Relaxed structures from a DFT study of an adlayer of atomic B on Pt(111)

They can include metastable forms and reference structures, such as a clean host or a free molecule. Learned potentials proposed many of the starting structures, and made any amorphous part.

A slab (B9Pt76), relaxed in rev-vdW-DF2 with the first 38 atoms held:
85
Lattice="12.1874 0 0 -6.0937 10.5546 0 0 0 22.5" pbc="T T F"
Pt 0 0 6
Pt 4.811 0.555 6
Pt 9.622 1.111 6
Pt 2.245 1.667 6
Pt 7.056 2.222 6
Pt -0.321 2.777 6
Pt 4.49 3.333 6
Pt 9.301 3.889 6
Pt 1.924 4.444 6
Pt 6.735 5 6
Pt -0.641 5.555 6
Pt 4.169 6.111 6
Pt -3.207 6.666 6
Pt 1.604 7.222 6
Pt 6.414 7.777 6
Pt -0.962 8.333 6
Pt 3.849 8.888 6
Pt -3.528 9.444 6
Pt 1.283 9.999 6
Pt 3.207 0.37 8.283
Pt 8.018 0.926 8.283
Pt 0.641 1.481 8.283
Pt 5.452 2.037 8.283
Pt 10.263 2.592 8.283
Pt 2.886 3.148 8.283
Pt 7.697 3.703 8.283
Pt 0.321 4.259 8.283
Pt 5.132 4.814 8.283
Pt -2.245 5.37 8.283
Pt 2.566 5.925 8.283
Pt 7.377 6.481 8.283
Pt 0 7.036 8.283
Pt 4.811 7.592 8.283
Pt -2.566 8.147 8.283
Pt 2.245 8.703 8.283
Pt -5.132 9.258 8.283
Pt -0.321 9.814 8.283
Pt 4.49 10.369 8.283
Pt 6.061 3.506 10.509
Pt 5.762 6.287 10.523
Pt 1.615 0.159 10.589
Pt 6.389 0.769 10.577
Pt 11.231 1.279 10.602
Pt 3.855 1.833 10.595
Pt 8.653 2.417 10.637
Pt 8.326 5.169 10.597
Pt 1.061 5.752 10.563
Pt 3.271 7.454 10.58
Pt -4.179 7.948 10.626
Pt 0.649 8.518 10.631
Pt 5.463 9.072 10.593
Pt -1.944 9.627 10.588
Pt 2.913 10.215 10.558
Pt 1.274 2.94 10.655
Pt -1.255 4.111 10.654
Pt 3.55 4.651 10.748
Pt -1.622 6.868 10.66
B 10.187 2.624 12.043
B 2.931 3.063 12.077
B -0.517 9.766 12.072
B 2.314 5.51 12.322
Pt 6.144 4.865 12.83
B -1.88 7.082 12.761
Pt 6.931 2.349 12.906
Pt -0.256 5.724 12.859
Pt 1.395 10.298 12.889
Pt 1.91 7.493 12.968
Pt 5.659 7.454 12.976
Pt -5.624 10.073 13.025
Pt 2.466 1.248 13.097
Pt -0.187 2.263 13.121
Pt 8.388 6.427 13.106
Pt -3.031 9.076 13.09
Pt 3.884 9.516 13.084
B 7.947 4.154 13.344
Pt -2.261 4.159 13.513
Pt 4.959 0.43 13.628
Pt 4.387 3.039 13.569
Pt 1.766 3.958 13.62
B 7.407 8.234 13.585
Pt 9.383 1.573 13.723
Pt -0.521 8.35 13.655
B 11.116 0.533 13.862
Pt 3.773 5.668 13.904
B 3.763 7.682 13.887

A slab (B9Pt76), relaxed in rev-vdW-DF2 with the first 38 atoms held:
85
Lattice="12.1874 0 0 -6.0937 10.5546 0 0 0 22.5" pbc="T T F"
Pt 0 0 6
Pt 4.811 0.555 6
Pt 9.622 1.111 6
Pt 2.245 1.667 6
Pt 7.056 2.222 6
Pt -0.321 2.777 6
Pt 4.49 3.333 6
Pt 9.301 3.889 6
Pt 1.924 4.444 6
Pt 6.735 5 6
Pt -0.641 5.555 6
Pt 4.169 6.111 6
Pt -3.207 6.666 6
Pt 1.604 7.222 6
Pt 6.414 7.777 6
Pt -0.962 8.333 6
Pt 3.849 8.888 6
Pt -3.528 9.444 6
Pt 1.283 9.999 6
Pt 3.207 0.37 8.283
Pt 8.018 0.926 8.283
Pt 0.641 1.481 8.283
Pt 5.452 2.037 8.283
Pt 10.263 2.592 8.283
Pt 2.886 3.148 8.283
Pt 7.697 3.703 8.283
Pt 0.321 4.259 8.283
Pt 5.132 4.814 8.283
Pt -2.245 5.37 8.283
Pt 2.566 5.925 8.283
Pt 7.377 6.481 8.283
Pt 0 7.036 8.283
Pt 4.811 7.592 8.283
Pt -2.566 8.147 8.283
Pt 2.245 8.703 8.283
Pt -5.132 9.258 8.283
Pt -0.321 9.814 8.283
Pt 4.49 10.369 8.283
Pt -1.502 6.827 10.545
Pt -4.08 8.009 10.544
Pt 2.808 10.204 10.535
Pt 1.61 0.212 10.574
Pt 11.16 1.301 10.562
Pt 3.837 1.898 10.649
Pt 8.618 2.451 10.558
Pt 1.296 2.957 10.649
Pt -1.258 4.054 10.572
Pt 3.528 4.668 10.604
Pt 8.394 5.239 10.566
Pt 1.006 5.723 10.581
Pt 5.813 6.414 10.622
Pt 3.17 7.415 10.605
Pt 0.646 8.517 10.604
Pt 5.397 9.082 10.59
Pt 6.384 0.818 10.741
Pt 6.094 3.601 10.676
Pt -1.896 9.659 10.711
B 5 5.081 12.038
B -0.147 9.722 12.084
B 5.214 2.228 12.164
B 1.117 1.258 12.29
B -3.135 8.794 12.289
Pt 9.424 1.093 12.824
Pt 9.43 3.841 12.934
Pt -0.439 5.282 12.928
Pt -2.825 6.753 12.948
Pt 3.429 8.977 12.886
Pt 7.043 5.351 13.048
Pt 6.947 8.079 12.982
Pt 5.735 10.409 12.957
Pt -0.387 2.54 13.117
Pt 2.381 5.31 13.052
Pt 7.107 2.416 13.285
Pt 2.411 2.546 13.345
Pt 0.935 7.678 13.291
Pt 4.762 6.682 13.449
Pt -3.796 10.37 13.447
Pt 1.055 10.355 13.581
Pt 4.757 3.852 13.661
B 0.973 3.966 13.688
Pt -1.437 9.051 13.661
Pt 4.724 1.162 13.836
B -0.976 7.032 13.796
B 2.848 7.22 13.785
B 7.912 4 14.203

A slab (B9Pt76), relaxed in rev-vdW-DF2 with the first 38 atoms held:
85
Lattice="12.1874 0 0 -6.0937 10.5546 0 0 0 22.5" pbc="T T F"
Pt 0 0 6
Pt 4.811 0.555 6
Pt 9.622 1.111 6
Pt 2.245 1.667 6
Pt 7.056 2.222 6
Pt -0.321 2.777 6
Pt 4.49 3.333 6
Pt 9.301 3.889 6
Pt 1.924 4.444 6
Pt 6.735 5 6
Pt -0.641 5.555 6
Pt 4.169 6.111 6
Pt -3.207 6.666 6
Pt 1.604 7.222 6
Pt 6.414 7.777 6
Pt -0.962 8.333 6
Pt 3.849 8.888 6
Pt -3.528 9.444 6
Pt 1.283 9.999 6
Pt 3.207 0.37 8.283
Pt 8.018 0.926 8.283
Pt 0.641 1.481 8.283
Pt 5.452 2.037 8.283
Pt 10.263 2.592 8.283
Pt 2.886 3.148 8.283
Pt 7.697 3.703 8.283
Pt 0.321 4.259 8.283
Pt 5.132 4.814 8.283
Pt -2.245 5.37 8.283
Pt 2.566 5.925 8.283
Pt 7.377 6.481 8.283
Pt 0 7.036 8.283
Pt 4.811 7.592 8.283
Pt -2.566 8.147 8.283
Pt 2.245 8.703 8.283
Pt -5.132 9.258 8.283
Pt -0.321 9.814 8.283
Pt 4.49 10.369 8.283
Pt 11.237 1.248 10.548
Pt 6.059 3.525 10.522
Pt 5.747 6.274 10.527
Pt 1.615 0.141 10.551
Pt 6.391 0.8 10.575
Pt 3.848 1.862 10.61
Pt 8.321 5.176 10.581
Pt 1.015 5.761 10.555
Pt 3.241 7.4 10.568
Pt -4.191 7.932 10.609
Pt 0.639 8.535 10.615
Pt 5.43 9.052 10.582
Pt -1.943 9.642 10.582
Pt 2.892 10.223 10.565
Pt 8.669 2.427 10.696
Pt 1.276 2.971 10.671
Pt -1.275 4.081 10.658
Pt 3.521 4.637 10.71
Pt -1.628 6.861 10.671
B 2.854 3.28 12.143
B -0.512 9.729 12.071
B 9.944 2.982 12.227
B -1.964 7.119 12.74
Pt 2.432 1.275 12.944
Pt -0.324 2.373 12.942
Pt 6.841 2.394 12.932
Pt 5.978 4.891 12.868
Pt -0.405 5.61 12.881
Pt 5.548 7.478 12.947
Pt 1.854 7.556 12.862
Pt 1.338 10.359 12.916
Pt -5.668 10.14 12.981
Pt 8.281 6.446 13.068
Pt -3.081 9.073 13.052
Pt 3.839 9.592 13.085
B 7.751 4.231 13.484
B 7.315 8.276 13.498
Pt 4.89 0.438 13.578
Pt 4.285 3.06 13.637
B 1.468 5.769 13.727
Pt -0.579 8.329 13.656
B 11.08 0.645 13.781
Pt 9.317 1.624 13.769
Pt 1.68 3.799 13.846
Pt 9.703 4.242 13.845
B 3.698 7.736 13.849
Pt 3.588 5.729 13.998

A slab (B9Pt76), relaxed in rev-vdW-DF2 with the first 38 atoms held:
85
Lattice="12.1874 0 0 -6.0937 10.5546 0 0 0 22.5" pbc="T T F"
Pt 0 0 6
Pt 4.811 0.555 6
Pt 9.622 1.111 6
Pt 2.245 1.667 6
Pt 7.056 2.222 6
Pt -0.321 2.777 6
Pt 4.49 3.333 6
Pt 9.301 3.889 6
Pt 1.924 4.444 6
Pt 6.735 5 6
Pt -0.641 5.555 6
Pt 4.169 6.111 6
Pt -3.207 6.666 6
Pt 1.604 7.222 6
Pt 6.414 7.777 6
Pt -0.962 8.333 6
Pt 3.849 8.888 6
Pt -3.528 9.444 6
Pt 1.283 9.999 6
Pt 3.207 0.37 8.283
Pt 8.018 0.926 8.283
Pt 0.641 1.481 8.283
Pt 5.452 2.037 8.283
Pt 10.263 2.592 8.283
Pt 2.886 3.148 8.283
Pt 7.697 3.703 8.283
Pt 0.321 4.259 8.283
Pt 5.132 4.814 8.283
Pt -2.245 5.37 8.283
Pt 2.566 5.925 8.283
Pt 7.377 6.481 8.283
Pt 0 7.036 8.283
Pt 4.811 7.592 8.283
Pt -2.566 8.147 8.283
Pt 2.245 8.703 8.283
Pt -5.132 9.258 8.283
Pt -0.321 9.814 8.283
Pt 4.49 10.369 8.283
Pt 6.026 3.508 10.49
Pt 5.751 6.296 10.521
Pt 1.617 0.153 10.595
Pt 6.379 0.759 10.568
Pt 11.247 1.269 10.609
Pt 3.843 1.828 10.598
Pt 8.672 2.4 10.635
Pt -1.239 4.103 10.636
Pt 1.055 5.755 10.571
Pt 3.264 7.457 10.578
Pt -4.179 7.939 10.612
Pt 0.646 8.518 10.633
Pt 5.465 9.066 10.598
Pt -1.951 9.618 10.591
Pt 2.914 10.214 10.553
Pt 1.278 2.938 10.661
Pt 3.536 4.656 10.745
Pt 8.321 5.124 10.671
Pt -1.621 6.863 10.658
B 10.229 2.613 12.047
B 2.944 3.067 12.086
B -0.525 9.785 12.073
B 2.321 5.5 12.33
B 8.068 4.206 12.62
Pt 6.932 2.364 12.836
Pt 6.133 4.874 12.827
B -1.872 7.097 12.758
Pt -0.279 5.708 12.867
Pt 1.395 10.304 12.886
Pt 1.897 7.48 12.958
Pt 5.668 7.451 13.006
Pt -5.63 10.077 13.034
Pt 2.47 1.258 13.111
Pt -0.177 2.252 13.146
Pt 8.394 6.475 13.109
Pt -3.034 9.107 13.11
Pt 3.881 9.504 13.069
Pt -2.298 4.154 13.505
Pt 4.97 0.445 13.639
Pt 4.403 3.047 13.578
Pt 1.77 3.957 13.63
B 7.407 8.257 13.619
Pt 9.376 1.562 13.71
Pt -0.522 8.362 13.652
B 11.101 0.525 13.873
Pt 3.766 5.668 13.927
B 3.754 7.679 13.88

A slab (B12Pt76), relaxed in rev-vdW-DF2 with the first 38 atoms held:
88
Lattice="12.1874 0 0 -6.0937 10.5546 0 0 0 22.5" pbc="T T F"
Pt 0 0 6
Pt 4.811 0.555 6
Pt 9.622 1.111 6
Pt 2.245 1.667 6
Pt 7.056 2.222 6
Pt -0.321 2.777 6
Pt 4.49 3.333 6
Pt 9.301 3.889 6
Pt 1.924 4.444 6
Pt 6.735 5 6
Pt -0.641 5.555 6
Pt 4.169 6.111 6
Pt -3.207 6.666 6
Pt 1.604 7.222 6
Pt 6.414 7.777 6
Pt -0.962 8.333 6
Pt 3.849 8.888 6
Pt -3.528 9.444 6
Pt 1.283 9.999 6
Pt 3.207 0.37 8.283
Pt 8.018 0.926 8.283
Pt 0.641 1.481 8.283
Pt 5.452 2.037 8.283
Pt 10.263 2.592 8.283
Pt 2.886 3.148 8.283
Pt 7.697 3.703 8.283
Pt 0.321 4.259 8.283
Pt 5.132 4.814 8.283
Pt -2.245 5.37 8.283
Pt 2.566 5.925 8.283
Pt 7.377 6.481 8.283
Pt 0 7.036 8.283
Pt 4.811 7.592 8.283
Pt -2.566 8.147 8.283
Pt 2.245 8.703 8.283
Pt -5.132 9.258 8.283
Pt -0.321 9.814 8.283
Pt 4.49 10.369 8.283
Pt 1.562 0.24 10.518
Pt -1.256 4.029 10.488
Pt 3.18 7.316 10.544
Pt 5.433 8.961 10.542
Pt 11.198 1.228 10.6
Pt 3.822 1.905 10.615
Pt 8.677 2.38 10.6
Pt 1.253 2.993 10.583
Pt 8.347 5.205 10.613
Pt 0.977 5.753 10.554
Pt 5.716 6.245 10.606
Pt -1.619 6.812 10.6
Pt -4.158 7.952 10.566
Pt -1.97 9.621 10.589
Pt 6.411 0.757 10.726
Pt 6.108 3.548 10.719
Pt 0.559 8.504 10.707
Pt 3.495 4.626 10.764
Pt 2.884 10.089 10.815
B 8.089 1.046 12.047
B 5.4 2.222 12.132
B 6.914 5.33 12.096
B 1.809 8.889 12.279
Pt 9.515 3.949 12.722
B 3.809 4.616 12.71
Pt -0.07 4.747 12.778
Pt 6.709 7.354 12.948
Pt -3.899 9.671 12.852
Pt 5.514 10.07 12.893
Pt 4.458 0.521 13.003
Pt 2.215 2.139 13.008
Pt -1.527 8.237 13.012
Pt 3.651 8.238 13.054
Pt -0.549 2.135 13.299
Pt 1.06 7.101 13.352
B 0.967 0.642 13.477
Pt 9.386 0.815 13.657
B -0.918 6.35 13.688
B -3.627 7.834 13.675
Pt 6.839 1.647 13.798
B 8.582 2.703 13.903
Pt 4.633 3.127 13.924
Pt 7.122 4.425 13.907
B -0.487 9.779 13.939
B 0.839 3.398 14.001
Pt 4.81 5.883 13.991
Pt -2.853 6.128 14.246
B 2.92 6.686 14.151
Pt 1.42 9.58 14.221
Pt 2.408 4.675 14.28

A slab (B12Pt76), relaxed in rev-vdW-DF2 with the first 38 atoms held:
88
Lattice="12.1874 0 0 -6.0937 10.5546 0 0 0 22.5" pbc="T T F"
Pt 0 0 6
Pt 4.811 0.555 6
Pt 9.622 1.111 6
Pt 2.245 1.667 6
Pt 7.056 2.222 6
Pt -0.321 2.777 6
Pt 4.49 3.333 6
Pt 9.301 3.889 6
Pt 1.924 4.444 6
Pt 6.735 5 6
Pt -0.641 5.555 6
Pt 4.169 6.111 6
Pt -3.207 6.666 6
Pt 1.604 7.222 6
Pt 6.414 7.777 6
Pt -0.962 8.333 6
Pt 3.849 8.888 6
Pt -3.528 9.444 6
Pt 1.283 9.999 6
Pt 3.207 0.37 8.283
Pt 8.018 0.926 8.283
Pt 0.641 1.481 8.283
Pt 5.452 2.037 8.283
Pt 10.263 2.592 8.283
Pt 2.886 3.148 8.283
Pt 7.697 3.703 8.283
Pt 0.321 4.259 8.283
Pt 5.132 4.814 8.283
Pt -2.245 5.37 8.283
Pt 2.566 5.925 8.283
Pt 7.377 6.481 8.283
Pt 0 7.036 8.283
Pt 4.811 7.592 8.283
Pt -2.566 8.147 8.283
Pt 2.245 8.703 8.283
Pt -5.132 9.258 8.283
Pt -0.321 9.814 8.283
Pt 4.49 10.369 8.283
Pt -1.259 4.019 10.499
Pt 0.933 5.704 10.548
Pt 1.567 0.173 10.572
Pt 11.204 1.234 10.609
Pt 3.817 1.872 10.632
Pt 8.702 2.334 10.617
Pt 1.269 2.999 10.581
Pt 8.34 5.114 10.609
Pt 5.698 6.221 10.636
Pt 3.174 7.283 10.57
Pt -4.214 7.887 10.552
Pt -1.943 9.64 10.559
Pt 6.435 0.733 10.724
Pt 6.098 3.503 10.693
Pt -1.664 6.804 10.666
Pt 0.568 8.495 10.654
Pt 5.438 8.959 10.666
Pt 2.899 10.055 10.718
Pt 3.501 4.585 10.758
B 8.179 0.926 12.037
B 5.428 2.144 12.118
B 6.841 5.141 12.057
B 2.063 8.659 12.114
B 0.285 0.733 12.163
B -3.025 7.458 12.264
B 3.864 4.46 12.697
Pt 9.505 3.837 12.752
Pt -0.034 4.532 12.835
Pt 1.996 1.754 12.936
Pt -3.704 9.352 12.851
Pt 6.831 7.153 13.03
Pt -1.087 8.308 13.013
Pt 4.433 0.52 13.059
Pt 1.293 6.825 13.079
Pt 3.9 8.11 13.074
Pt 5.921 9.791 13.424
Pt 9.489 0.258 13.617
Pt -0.726 2.014 13.571
B -0.765 6.302 13.564
Pt 7.045 1.572 13.724
B 9.095 2.223 13.798
Pt 4.735 3.02 13.93
Pt 7.171 4.357 13.872
Pt -2.791 6.236 13.875
B -0.217 10.098 13.937
B 0.909 3.118 14.025
Pt 4.859 5.719 14.03
B 3.014 6.541 14.113
Pt 2.454 4.452 14.221
Pt 1.463 9.186 14.165

A slab (B12Pt76), relaxed in rev-vdW-DF2 with the first 38 atoms held:
88
Lattice="12.1874 0 0 -6.0937 10.5546 0 0 0 22.5" pbc="T T F"
Pt 0 0 6
Pt 4.811 0.555 6
Pt 9.622 1.111 6
Pt 2.245 1.667 6
Pt 7.056 2.222 6
Pt -0.321 2.777 6
Pt 4.49 3.333 6
Pt 9.301 3.889 6
Pt 1.924 4.444 6
Pt 6.735 5 6
Pt -0.641 5.555 6
Pt 4.169 6.111 6
Pt -3.207 6.666 6
Pt 1.604 7.222 6
Pt 6.414 7.777 6
Pt -0.962 8.333 6
Pt 3.849 8.888 6
Pt -3.528 9.444 6
Pt 1.283 9.999 6
Pt 3.207 0.37 8.283
Pt 8.018 0.926 8.283
Pt 0.641 1.481 8.283
Pt 5.452 2.037 8.283
Pt 10.263 2.592 8.283
Pt 2.886 3.148 8.283
Pt 7.697 3.703 8.283
Pt 0.321 4.259 8.283
Pt 5.132 4.814 8.283
Pt -2.245 5.37 8.283
Pt 2.566 5.925 8.283
Pt 7.377 6.481 8.283
Pt 0 7.036 8.283
Pt 4.811 7.592 8.283
Pt -2.566 8.147 8.283
Pt 2.245 8.703 8.283
Pt -5.132 9.258 8.283
Pt -0.321 9.814 8.283
Pt 4.49 10.369 8.283
Pt 11.189 1.25 10.525
Pt -1.37 4.049 10.498
Pt 1.026 5.753 10.529
Pt -1.717 6.792 10.524
Pt 5.438 9.109 10.529
Pt -1.946 9.643 10.533
Pt 1.575 0.175 10.633
Pt 3.823 1.895 10.551
Pt 1.299 2.993 10.571
Pt 3.278 7.39 10.62
Pt -4.234 7.96 10.576
Pt 2.912 10.191 10.632
Pt 6.492 0.705 10.666
Pt 8.636 2.395 10.692
Pt 3.544 4.642 10.707
Pt 8.251 5.153 10.703
Pt 5.754 6.194 10.676
Pt 0.671 8.502 10.654
Pt 6.112 3.418 10.823
B 2.982 3.266 12.131
B 1.388 9.915 12.09
B 9.696 3.05 12.268
B -2.434 6.467 12.498
Pt 4.803 0.742 12.723
Pt -0.403 2.776 12.655
Pt -0.502 5.465 12.734
B 5.795 5.922 12.696
B 5.948 3.002 12.78
Pt -1.071 8.063 12.787
Pt 1.663 7.159 12.938
Pt 5.24 7.95 12.914
Pt -3.416 9.5 12.967
Pt 11.95 0.031 13.079
Pt 2.138 1.567 13.138
Pt 7.807 6.883 13.173
Pt 3.16 9.681 13.363
Pt 1.755 4.284 13.618
Pt 9.309 4.581 13.618
B 6.965 8.838 13.551
Pt 4.212 3.087 13.934
Pt 3.992 5.77 13.868
B 3.365 7.723 13.892
B -1.531 9.677 13.918
Pt 9.612 1.705 13.997
Pt 0.592 9.771 14.021
Pt 6.525 4.574 14.081
Pt 6.764 1.839 14.329
B 0.87 2.569 14.43
B -0.492 1.59 14.45
B 8.204 3.152 14.529

A slab (B12Pt76), relaxed in rev-vdW-DF2 with the first 38 atoms held:
88
Lattice="12.1874 0 0 -6.0937 10.5546 0 0 0 22.5" pbc="T T F"
Pt 0 0 6
Pt 4.811 0.555 6
Pt 9.622 1.111 6
Pt 2.245 1.667 6
Pt 7.056 2.222 6
Pt -0.321 2.777 6
Pt 4.49 3.333 6
Pt 9.301 3.889 6
Pt 1.924 4.444 6
Pt 6.735 5 6
Pt -0.641 5.555 6
Pt 4.169 6.111 6
Pt -3.207 6.666 6
Pt 1.604 7.222 6
Pt 6.414 7.777 6
Pt -0.962 8.333 6
Pt 3.849 8.888 6
Pt -3.528 9.444 6
Pt 1.283 9.999 6
Pt 3.207 0.37 8.283
Pt 8.018 0.926 8.283
Pt 0.641 1.481 8.283
Pt 5.452 2.037 8.283
Pt 10.263 2.592 8.283
Pt 2.886 3.148 8.283
Pt 7.697 3.703 8.283
Pt 0.321 4.259 8.283
Pt 5.132 4.814 8.283
Pt -2.245 5.37 8.283
Pt 2.566 5.925 8.283
Pt 7.377 6.481 8.283
Pt 0 7.036 8.283
Pt 4.811 7.592 8.283
Pt -2.566 8.147 8.283
Pt 2.245 8.703 8.283
Pt -5.132 9.258 8.283
Pt -0.321 9.814 8.283
Pt 4.49 10.369 8.283
Pt -1.286 4.061 10.469
Pt 0.982 5.709 10.524
Pt 3.211 7.298 10.541
Pt 1.561 0.225 10.557
Pt 11.165 1.284 10.63
Pt 3.787 1.892 10.572
Pt 8.625 2.366 10.571
Pt 8.348 5.195 10.645
Pt -4.146 7.974 10.566
Pt 0.557 8.53 10.609
Pt 5.425 8.974 10.553
Pt -1.985 9.596 10.627
Pt 6.364 0.729 10.73
Pt 1.249 2.968 10.698
Pt 6.076 3.511 10.655
Pt 3.504 4.606 10.684
Pt 5.78 6.228 10.688
Pt 2.877 10.106 10.744
Pt -1.586 6.835 10.842
B 8.05 1.014 12.018
B 0.701 1.463 12.111
B 5.331 2.262 12.097
B 1.876 8.902 12.178
B 7.158 5.681 12.291
B 3.745 4.579 12.632
Pt 9.503 3.729 12.723
Pt -0.105 4.693 12.784
Pt 4.357 0.564 12.947
B -1.197 6.468 12.893
Pt 1.065 7.065 12.947
Pt 5.64 10.247 12.908
Pt 6.606 7.626 12.988
Pt 3.778 8.332 13.008
Pt -3.956 9.773 12.963
Pt 9.319 0.647 13.629
Pt -0.688 2.2 13.584
Pt -3.191 6.163 13.593
Pt -1.547 8.4 13.619
Pt 2.041 1.879 13.736
Pt 6.735 1.54 13.769
Pt 7.017 4.242 13.752
Pt 4.79 5.879 13.817
B 8.524 2.548 13.945
Pt 4.513 3.115 13.88
B 2.876 6.754 13.946
B -3.643 8.07 13.875
B -0.397 10.121 14.037
B 0.766 3.426 14.199
Pt 2.349 4.749 14.193
Pt 1.392 9.358 14.183

A slab (B15Pt76), relaxed in rev-vdW-DF2 with the first 38 atoms held:
91
Lattice="12.1874 0 0 -6.0937 10.5546 0 0 0 22.5" pbc="T T F"
Pt 0 0 6
Pt 4.811 0.555 6
Pt 9.622 1.111 6
Pt 2.245 1.667 6
Pt 7.056 2.222 6
Pt -0.321 2.777 6
Pt 4.49 3.333 6
Pt 9.301 3.889 6
Pt 1.924 4.444 6
Pt 6.735 5 6
Pt -0.641 5.555 6
Pt 4.169 6.111 6
Pt -3.207 6.666 6
Pt 1.604 7.222 6
Pt 6.414 7.777 6
Pt -0.962 8.333 6
Pt 3.849 8.888 6
Pt -3.528 9.444 6
Pt 1.283 9.999 6
Pt 3.207 0.37 8.283
Pt 8.018 0.926 8.283
Pt 0.641 1.481 8.283
Pt 5.452 2.037 8.283
Pt 10.263 2.592 8.283
Pt 2.886 3.148 8.283
Pt 7.697 3.703 8.283
Pt 0.321 4.259 8.283
Pt 5.132 4.814 8.283
Pt -2.245 5.37 8.283
Pt 2.566 5.925 8.283
Pt 7.377 6.481 8.283
Pt 0 7.036 8.283
Pt 4.811 7.592 8.283
Pt -2.566 8.147 8.283
Pt 2.245 8.703 8.283
Pt -5.132 9.258 8.283
Pt -0.321 9.814 8.283
Pt 4.49 10.369 8.283
Pt 11.202 1.35 10.499
Pt 3.569 4.636 10.55
Pt 8.332 5.238 10.546
Pt 5.437 9.043 10.489
Pt -1.955 9.677 10.531
Pt 6.378 0.794 10.623
Pt 1.289 2.955 10.644
Pt -1.257 4.128 10.557
Pt 0.962 5.733 10.604
Pt -4.114 7.988 10.588
Pt 0.588 8.455 10.617
Pt 1.551 0.185 10.656
Pt 3.816 1.842 10.671
Pt 8.658 2.392 10.707
Pt 6.147 3.546 10.733
Pt -1.622 6.865 10.668
Pt 3.212 7.357 10.693
Pt 2.844 10.119 10.671
Pt 5.794 6.29 10.806
B 9.63 1.024 11.971
B 2.878 3.184 12.014
B 2.153 8.382 12.148
B 5.61 2.019 12.151
B 5.944 4.888 12.36
Pt 9.385 4.104 12.723
Pt 11.437 0.019 12.804
Pt 6.508 8.144 12.765
Pt 0.97 10.015 12.848
Pt -1.943 8.623 12.894
Pt -0.447 2.842 12.954
Pt 2.475 5.287 12.951
Pt -0.54 5.653 13.031
Pt 4.325 0.798 13.342
Pt 4.609 3.542 13.456
Pt -4.166 10.318 13.459
B 0.851 4.251 13.639
Pt 3.637 8.674 13.611
B -3.864 8.224 13.69
Pt 2.101 2.548 13.888
Pt 5.028 6.242 13.873
Pt 9.17 0.967 14.03
B 8.447 2.891 13.983
Pt 1.221 7.466 13.981
Pt 7.144 4.642 14.104
B 7.191 6.735 14.086
B 0.553 1.103 14.216
Pt 6.611 1.928 14.152
Pt -2.909 6.444 14.187
B -0.919 7.317 14.224
B 3.125 6.805 14.271
B 11.126 1.395 14.429
B -0.323 8.928 14.488
B -0.313 10.552 14.529

A slab (B15Pt76), relaxed in rev-vdW-DF2 with the first 38 atoms held:
91
Lattice="12.1874 0 0 -6.0937 10.5546 0 0 0 22.5" pbc="T T F"
Pt 0 0 6
Pt 4.811 0.555 6
Pt 9.622 1.111 6
Pt 2.245 1.667 6
Pt 7.056 2.222 6
Pt -0.321 2.777 6
Pt 4.49 3.333 6
Pt 9.301 3.889 6
Pt 1.924 4.444 6
Pt 6.735 5 6
Pt -0.641 5.555 6
Pt 4.169 6.111 6
Pt -3.207 6.666 6
Pt 1.604 7.222 6
Pt 6.414 7.777 6
Pt -0.962 8.333 6
Pt 3.849 8.888 6
Pt -3.528 9.444 6
Pt 1.283 9.999 6
Pt 3.207 0.37 8.283
Pt 8.018 0.926 8.283
Pt 0.641 1.481 8.283
Pt 5.452 2.037 8.283
Pt 10.263 2.592 8.283
Pt 2.886 3.148 8.283
Pt 7.697 3.703 8.283
Pt 0.321 4.259 8.283
Pt 5.132 4.814 8.283
Pt -2.245 5.37 8.283
Pt 2.566 5.925 8.283
Pt 7.377 6.481 8.283
Pt 0 7.036 8.283
Pt 4.811 7.592 8.283
Pt -2.566 8.147 8.283
Pt 2.245 8.703 8.283
Pt -5.132 9.258 8.283
Pt -0.321 9.814 8.283
Pt 4.49 10.369 8.283
Pt 11.205 1.353 10.506
Pt 5.429 9.054 10.485
Pt -1.938 9.68 10.504
Pt 1.554 0.202 10.587
Pt 6.37 0.796 10.648
Pt 1.303 2.963 10.647
Pt -1.258 4.127 10.553
Pt 3.569 4.646 10.554
Pt 8.315 5.261 10.579
Pt 0.964 5.73 10.609
Pt -1.608 6.861 10.636
Pt 0.596 8.455 10.631
Pt 3.815 1.848 10.673
Pt 8.659 2.373 10.692
Pt 6.116 3.52 10.706
Pt 3.204 7.363 10.717
Pt -4.109 8.001 10.731
Pt 2.837 10.109 10.676
Pt 5.755 6.305 10.793
B 9.62 1.024 11.968
B 2.919 3.219 12.03
B 6.826 4.971 12.017
B 5.592 2.06 12.186
B 2.208 8.421 12.193
Pt 9.397 4.068 12.735
B -3.826 8.113 12.829
Pt 5.32 10.536 12.796
Pt -0.425 2.864 12.938
Pt 2.486 5.362 12.931
Pt 6.284 8.066 12.877
Pt -1.773 8.672 12.899
Pt 0.96 10.014 12.863
Pt -0.574 5.68 13.035
Pt -4.143 10.272 13.237
Pt 4.312 0.805 13.356
Pt 4.569 3.521 13.479
B 0.873 4.302 13.602
Pt 3.602 8.695 13.738
Pt 2.082 2.572 13.876
Pt 9.192 0.957 14.04
B 8.436 2.855 13.98
Pt 7.089 4.601 14.022
Pt -3.072 6.542 13.987
Pt 1.177 7.486 13.99
B 0.603 1.065 14.068
Pt 4.911 6.124 14.083
Pt 6.604 1.898 14.165
B 7.01 6.681 14.174
B -0.987 7.282 14.294
B 11.171 1.401 14.374
B 3.064 6.832 14.393
B -0.342 10.474 14.524
B -0.384 8.851 14.67
